Relaxed structures from a DFT study of the reaction HCO* → CH* + O* on Rh(111) precovered with 4.0 C per nm²

They can include metastable forms and reference structures, such as a clean host or a free molecule. Learned potentials proposed many of the starting structures, and made any amorphous part.

A slab (C4Rh64), relaxed in rev-vdW-DF2 with the first 32 atoms held:
68
Lattice="10.7803 0 0 -5.3901 9.336 0 0 0 22.5" pbc="T T F"
Rh 0 1.556 6
Rh 2.695 1.556 6
Rh 5.39 1.556 6
Rh 8.085 1.556 6
Rh -1.347 3.89 6
Rh 1.347 3.89 6
Rh 4.043 3.89 6
Rh 6.738 3.89 6
Rh -2.695 6.224 6
Rh 0 6.224 6
Rh 2.695 6.224 6
Rh 5.39 6.224 6
Rh -4.043 8.558 6
Rh -1.348 8.558 6
Rh 1.348 8.558 6
Rh 4.043 8.558 6
Rh 1.347 0.778 8.2
Rh 4.043 0.778 8.2
Rh 6.738 0.778 8.2
Rh 9.433 0.778 8.2
Rh 0 3.112 8.2
Rh 2.695 3.112 8.2
Rh 5.39 3.112 8.2
Rh 8.085 3.112 8.2
Rh -1.347 5.446 8.2
Rh 1.347 5.446 8.2
Rh 4.043 5.446 8.2
Rh 6.738 5.446 8.2
Rh -2.695 7.78 8.2
Rh 0 7.78 8.2
Rh 2.695 7.78 8.2
Rh 5.39 7.78 8.2
Rh 2.682 0.011 10.346
Rh 5.383 0.012 10.378
Rh 8.084 0.003 10.354
Rh 10.771 0.008 10.373
Rh 1.347 2.335 10.386
Rh 4.033 2.334 10.367
Rh 6.733 2.329 10.358
Rh 9.436 2.326 10.364
Rh -2.694 4.67 10.362
Rh 0.002 4.67 10.382
Rh 2.678 4.667 10.362
Rh 5.377 4.677 10.366
Rh -4.044 7.013 10.363
Rh -1.35 7.012 10.358
Rh 1.352 6.997 10.372
Rh 4.036 7.001 10.375
Rh 5.398 1.607 12.522
Rh 6.738 3.916 12.543
Rh -2.698 6.205 12.528
Rh 5.439 6.24 12.538
Rh -0.055 6.286 12.535
Rh 2.732 1.585 12.597
Rh 8.047 1.633 12.599
Rh 4.123 3.871 12.612
Rh 2.699 6.277 12.601
Rh -4.094 8.524 12.614
Rh -1.308 8.527 12.608
Rh 1.286 8.534 12.612
Rh 4.088 8.535 12.605
Rh -0.004 1.54 12.657
Rh -1.42 3.958 12.67
Rh 1.325 3.905 12.759
C 2.692 0.007 13.607
C 8.075 0.029 13.581
C 2.809 4.734 13.644
C -0.147 3.06 13.714
